Relaxed point defects in Cd3Se2S (Cc)

Each is one defect in a periodic cell, named by the atoms that it adds and removes. Nearby atoms may have rearranged, and its site needn't be the most stable one. Unless it was free, the lattice is the bulk crystal's, which may come from another functional.

One interstitial Cu atom (Cd24CuS8Se16), relaxed in r2SCAN+rVV10 with the lattice free:
49
Lattice="6.1906 6.4155 -6.9873 6.1697 -6.3937 -6.9857 -8.602 19.2007 -6.9593" pbc="T T T"
Cd 6.153 11.697 -17.59
Cd 2.528 18.194 -17.439
S 5.064 13.838 -16.481
Se 1.341 16.006 -16.53
S 1.301 20.231 -16.535
Cd 8.674 3.313 -13.874
Cd 4.969 9.719 -13.885
Cd 1.323 11.714 -13.859
Cd 1.241 16.06 -13.896
Cd -2.363 18.119 -13.899
Cd -2.423 22.463 -13.873
Se 3.765 7.506 -13.053
S 0.058 18.168 -13.102
S 7.461 5.366 -13.019
Se 0.057 9.548 -13.037
S 3.721 11.751 -13.003
Se 0.055 13.872 -13.021
Cd 7.441 5.399 -10.472
Cd 3.708 11.793 -10.453
Cd 3.859 7.507 -10.42
Cd 0.018 9.54 -10.408
Cd 0.11 13.844 -10.379
Cd -3.686 15.889 -10.387
Cd -3.585 20.219 -10.37
Cd 7.483 1.055 -10.333
Cd 3.69 3.07 -10.346
Se 6.188 -1.105 -9.581
Se 6.2 3.234 -9.56
Se 2.494 5.383 -9.533
S 6.237 7.439 -9.544
Se 2.516 9.611 -9.532
Se -1.185 11.71 -9.523
S 2.504 13.829 -9.511
Se -1.182 15.998 -9.54
Se -4.869 18.089 -9.517
Cu 0.819 6.786 -8.407
Cd 6.178 -5.405 -6.998
Cd 2.495 0.979 -6.957
Cd -4.881 13.796 -6.994
Cd -1.097 11.756 -6.885
Cd 2.632 5.255 -6.81
Cd -1.381 7.446 -6.848
Se 4.98 -3.238 -6.066
Se 4.985 1.065 -6.051
Se 1.256 7.484 -6.082
Se 1.274 3.148 -6.045
S 5.018 5.357 -6.046
Se -2.464 9.654 -5.997
Cd 1.262 3.091 -3.4

One interstitial N atom (Cd36NS12Se24, net moment 1 μB), relaxed in r2SCAN+rVV10 with the lattice free:
73
Lattice="-8.6051 -6.3687 -6.9317 0.0125 -12.7146 -0.0367 -5.0128 -12.6695 13.9392" pbc="T T T"
Cd -8.529 -13.774 -6.881
Cd -8.603 -9.441 -6.883
Cd -6.101 -13.665 -3.517
Cd -6.372 -17.962 -3.408
Cd -9.712 -11.632 -3.406
Cd -6.068 -9.554 -3.397
Se -3.537 -9.482 -2.672
Se -7.441 -15.749 -2.561
Se -3.617 -13.92 -2.636
S -7.312 -11.638 -2.573
Se -7.482 -7.49 -2.533
S -4.232 -5.908 -2.126
Cd -3.575 -13.698 -0.009
Cd -7.39 -11.7 -0.022
Cd -3.679 -9.334 -0.046
Cd -11.106 -22.168 0.077
Cd -7.314 -20.133 0.07
Cd -7.442 -15.777 0.078
Cd -11.029 -13.743 0.112
Cd -3.818 -5.226 0.302
Se -4.88 -11.562 0.809
Se -8.61 -22.277 0.908
Se -8.613 -17.988 0.898
S -8.628 -13.702 0.94
S -1.193 -13.722 0.866
Se -1.205 -9.555 0.873
Se -1.242 -5.26 0.88
Se -4.961 -15.734 0.974
S -4.951 -7.4 1.002
Cd -1.323 -13.724 3.409
Cd -4.844 -11.637 3.442
Cd -8.651 -22.29 3.546
Cd -4.95 -20.067 3.501
Cd -12.329 -20.037 3.465
Cd -8.552 -17.99 3.541
Cd -8.651 -13.675 3.486
Cd -1.327 -9.558 3.507
Cd -12.225 -24.336 3.577
Cd -12.305 -16.01 3.574
Cd -4.985 -15.91 3.604
S -2.469 -11.66 4.349
S -9.831 -24.361 4.409
Se -9.861 -20.106 4.404
S -6.157 -18.013 4.361
Se -9.821 -15.854 4.426
Se -2.47 -15.888 4.369
Se -6.168 -13.707 4.397
Se -6.15 -9.54 4.37
Se -2.468 -7.362 4.4
Cd -6.198 -18.041 6.9
Cd -2.486 -11.699 6.895
Cd -13.559 -30.737 6.951
Cd -9.89 -24.39 6.95
Cd -6.16 -22.24 6.957
Cd -6.099 -13.733 7.033
Cd -9.827 -20.104 7.053
Cd -9.91 -15.751 7.067
S -7.372 -20.143 7.691
Se -7.392 -15.883 7.831
S -11.128 -26.411 7.88
Se -7.415 -24.357 7.884
Se -11.118 -22.241 7.898
Se -3.731 -17.974 7.866
S -3.695 -13.72 7.852
Se -3.685 -9.55 7.866
Se -11.099 -17.955 7.951
Cd -7.178 -20.087 10.195
Cd -7.363 -24.39 10.533
Cd -7.376 -16.054 10.472
N -7.984 -18.121 10.834
Se -4.826 -20.151 11.354
Se -4.9 -15.824 11.356
S -4.955 -11.669 11.373

One interstitial Co atom (Cd36CoS12Se24, net moment 2 μB), relaxed in r2SCAN+rVV10 with the lattice free:
73
Lattice="8.5988 -6.4035 6.9562 8.6088 6.406 6.9461 12.2748 -0.0124 27.8441" pbc="T T T"
Cd 2.509 1.056 3.564
Se 4.932 -3.204 4.376
S 4.906 0.98 4.416
Cd 8.707 -1.092 7.048
Cd 4.903 0.975 6.966
Cd 8.573 3.285 6.976
Se 7.407 1.074 7.823
Se 7.397 -3.225 7.881
Cd 11.046 -1.012 10.423
Cd 7.463 1.059 10.466
Cd 11.042 3.107 10.471
Se 9.847 -3.18 11.35
Se 13.53 -1.08 11.35
S 9.85 1.035 11.332
Se 9.844 5.305 11.326
Se 6.15 -1.055 11.36
Cd 9.834 0.981 13.875
Cd 9.81 -3.117 13.989
Cd 13.599 -1.081 13.996
Cd 13.514 3.265 13.959
Se 12.314 -3.239 14.821
S 8.599 -1.034 14.823
S 16.015 -1.035 14.785
Se 12.308 1.068 14.809
S 12.315 5.335 14.82
Cd 15.977 -1 17.335
Cd 8.595 -1.021 17.363
Cd 12.368 1.071 17.445
Cd 12.272 -3.315 17.459
Cd 15.95 3.14 17.464
Se 14.781 -3.181 18.255
Se 11.083 -1.094 18.267
S 14.768 1.036 18.275
Se 11.084 3.21 18.311
Cd 14.791 1.114 20.8
Cd 14.82 -3.13 20.862
Cd 18.523 -1.079 20.92
Cd 11.065 -1.016 20.872
Cd 14.807 5.373 20.942
Se 17.259 -3.242 21.784
S 13.556 -1.001 21.783
Se 17.236 1.068 21.773
Se 13.546 3.207 21.808
Co 12.494 -2.809 22.522
Cd 20.886 -1.036 24.316
Cd 17.184 -3.307 24.42
Cd 13.547 -0.961 24.432
Cd 17.279 1.055 24.41
Cd 13.535 3.092 24.45
S 19.684 1.014 25.237
S 16.011 -5.388 25.283
Se 16.016 -1.097 25.283
S 12.307 1.039 25.306
Se 16.038 3.216 25.287
Cd 19.605 0.881 27.754
Cd 19.649 -3.157 27.902
Cd 16.034 -1.093 27.93
Cd 15.997 3.277 27.921
Se 18.423 -5.332 28.77
S 18.431 -1.103 28.769
Se 14.793 1.081 28.762
Se 22.06 1.156 28.781
Se 18.566 3.112 28.799
Cd 18.414 -1.044 31.316
Cd 18.511 -5.367 31.415
Cd 22.229 0.949 31.437
Cd 18.304 3.066 31.459
Se 20.894 3.163 32.104
Se 20.889 -1.141 32.25
Cd 20.897 -5.392 34.816
Cd 24.555 0.99 34.776
S 23.391 -1.064 35.718
Se 23.34 3.159 35.668

One interstitial B atom (BCd36S12Se24), relaxed in r2SCAN+rVV10 with the lattice free:
73
Lattice="-8.6425 -6.361 -6.9581 0.0015 -12.7244 0.0003 -4.9925 -12.7241 14.0043" pbc="T T T"
S -7.116 -13.77 -5.328
Cd -9.836 -20.078 -3.481
Cd -6.13 -9.645 -3.477
Cd -6.036 -5.296 -3.486
Cd -9.871 -15.975 -3.405
Cd -9.771 -11.662 -3.398
Cd -6.16 -13.736 -2.806
Se -3.649 -9.503 -2.577
Se -7.333 -7.439 -2.624
S -3.657 -5.345 -2.582
Se -3.587 -13.8 -2.544
Se -7.403 -15.997 -2.434
S -7.407 -11.597 -2.433
Cd -0.506 -7.431 -0.136
Cd -7.301 -20.145 0.014
Cd -11.109 -18.09 -0.001
Cd -3.813 -5.312 -0.036
Cd -11.123 -22.196 0.087
Cd -11.029 -13.79 0.087
Cd -3.502 -13.794 0.117
Cd -7.454 -11.672 0.117
Cd -3.822 -9.529 0.063
Cd -7.462 -15.879 0.209
Se -4.932 -15.874 0.945
S -8.637 -13.759 0.931
S -1.106 -13.766 0.924
Se -4.943 -11.727 0.946
Se -1.317 -9.68 0.904
S -4.92 -7.399 0.904
Se -1.334 -5.194 0.91
Se -8.632 -22.225 0.963
Se -8.643 -18.084 0.969
Cd -12.347 -20.079 3.501
Cd -8.627 -13.717 3.47
Cd -4.915 -7.357 3.453
Cd -12.244 -24.34 3.597
Cd -8.622 -22.287 3.598
Cd -8.528 -18.094 3.606
Cd -12.347 -16.024 3.588
Cd -4.929 -15.975 3.59
Cd -4.833 -11.68 3.594
Se -9.823 -15.909 4.342
S -9.825 -24.388 4.364
S -6.125 -18.062 4.419
Se -2.421 -15.872 4.406
Se -6.163 -13.797 4.446
S -2.426 -11.696 4.411
Se -6.117 -9.513 4.41
Se -2.434 -7.43 4.396
Se -9.891 -20.16 4.489
Cd -9.739 -24.577 6.89
Cd -13.533 -30.815 7.008
Cd -6.16 -22.158 7.047
Cd -6.15 -18.129 6.964
Cd -9.739 -15.717 6.958
Cd -13.546 -22.206 7.093
Cd -9.856 -20.159 7.138
Cd -6.049 -13.786 7.09
B -10.758 -26.493 7.671
Se -7.324 -24.36 7.935
Se -11.038 -22.41 7.892
S -7.418 -20.124 7.903
Se -3.68 -18.026 7.909
Se -11.043 -17.909 7.884
Se -7.309 -15.954 7.929
S -3.658 -13.76 7.919
Se -3.671 -9.569 7.904
Cd -7.426 -20.082 10.437
Cd -7.332 -24.346 10.575
Cd -7.428 -16.026 10.564
Se -4.921 -20.155 11.347
Se -4.929 -15.871 11.411
S -4.933 -11.698 11.418

One interstitial H atom (Cd36HS12Se24), relaxed in r2SCAN+rVV10 with the lattice free:
73
Lattice="-8.6341 6.4011 -6.9719 -0.0021 -12.8047 0.0001 -4.9327 -12.8057 13.9585" pbc="T T T"
Cd -8.538 -1.059 -6.881
Cd -9.846 -7.387 -3.495
Cd -6.185 -0.988 -3.496
Cd -6.176 -9.675 -3.394
Cd -6.079 -5.325 -3.386
Cd -9.866 -3.255 -3.417
Cd -9.775 1.074 -3.407
Se -3.671 -9.559 -2.571
Se -7.379 -7.471 -2.553
S -3.676 -5.356 -2.558
Se -7.368 -3.166 -2.567
S -7.378 1.054 -2.559
Se -3.705 -1.061 -2.547
Cd -10.978 -5.244 -0.054
Cd -7.366 -11.809 -0.013
Cd -0.031 -11.788 0.011
Cd -10.994 -9.666 0.027
Cd -3.696 -5.403 -0.012
Cd -3.711 -9.511 0.067
Cd -7.292 -7.464 0.082
Cd -7.373 -3.097 0.072
Cd -0.037 -3.117 0.089
Cd -11.032 -1.062 0.073
Cd -3.616 -1.061 0.099
Se -4.897 -11.714 0.925
Se -8.544 -9.634 0.949
Se -1.209 -9.607 0.919
S -4.899 -7.436 0.925
Se -8.552 -5.304 0.948
Se -1.216 -5.325 0.925
Se -4.883 -3.226 0.92
S -8.62 -1.032 0.884
S -1.217 -1.032 0.931
Cd -8.662 -13.793 3.41
Cd -4.925 -7.393 3.464
Cd -12.325 -16.066 3.598
Cd -12.233 -11.736 3.6
Cd -4.834 -11.671 3.563
Cd -8.642 -9.695 3.59
Cd -8.548 -5.303 3.593
Cd -4.936 -3.32 3.553
Cd -12.308 -7.395 3.71
Se -6.141 -13.87 4.303
Se -9.823 -15.953 4.439
Se -2.437 -15.962 4.39
S -9.832 -11.768 4.439
S -2.433 -11.746 4.402
Se -6.136 -9.552 4.413
Se -2.449 -7.466 4.407
S -6.141 -5.366 4.416
Se -9.793 -7.472 4.457
Cd -6.912 -13.882 6.757
Cd -6.156 -18.233 6.947
Cd -9.931 -11.748 6.998
Cd -6.164 -9.494 7.038
Cd -9.949 -15.975 7.091
Cd -9.75 -7.468 7.104
H -4.569 -13.84 7.603
Se -11.117 -18.164 7.926
Se -3.689 -18.128 7.922
Se -7.422 -16.11 7.94
S -11.066 -13.84 7.914
Se -7.424 -11.654 7.941
Se -11.103 -9.59 7.921
Se -3.673 -9.617 7.921
S -7.354 -7.438 7.932
S -3.299 -13.833 8.054
Cd -7.388 -20.195 10.481
Cd -7.439 -16.058 10.599
Cd -7.33 -11.737 10.602
Se -4.904 -20.273 11.404
Se -4.917 -15.989 11.397
S -4.915 -11.733 11.412
